Relaxed point defects in ZrPtAu (Pnma)

Each is one defect in a periodic cell, named by the atoms that it adds and removes. Nearby atoms may have rearranged, and its site needn't be the most stable one. Unless it was free, the lattice is the bulk crystal's, which may come from another functional.

One interstitial O atom (Au8OPt8Zr8), relaxed in PBEsol with the lattice free:
25
Lattice="0 -7.0109 0 -7.1021 -7.0109 0.005 0.0061 10.5164 -8.6838" pbc="T T T"
Au -0.899 2.55 -8.022
Au -0.899 6.203 -8.022
Pt -4.435 -0.938 -7.911
Pt -4.435 2.68 -7.911
Zr -2.757 0.871 -6.624
Zr -2.633 4.376 -6.595
Zr -6.243 -2.634 -6.476
Zr -6.126 0.871 -6.513
O -0.904 4.376 -5.489
Au -4.456 -4.363 -5.062
Au -4.456 -0.906 -5.062
Pt -0.896 -0.512 -5.131
Pt -0.896 2.254 -5.131
Au -2.784 -2.634 -3.575
Au -2.773 0.871 -3.598
Pt -6.15 -6.14 -3.459
Pt -6.036 -2.634 -3.447
Zr -0.876 -4.393 -2.227
Zr -0.876 -0.876 -2.227
Zr -4.433 -7.873 -2.082
Zr -4.433 -4.407 -2.082
Pt -2.584 -6.14 -0.795
Pt -2.693 -2.634 -0.789
Au -6.19 -9.645 -0.673
Au -6.258 -6.14 -0.664
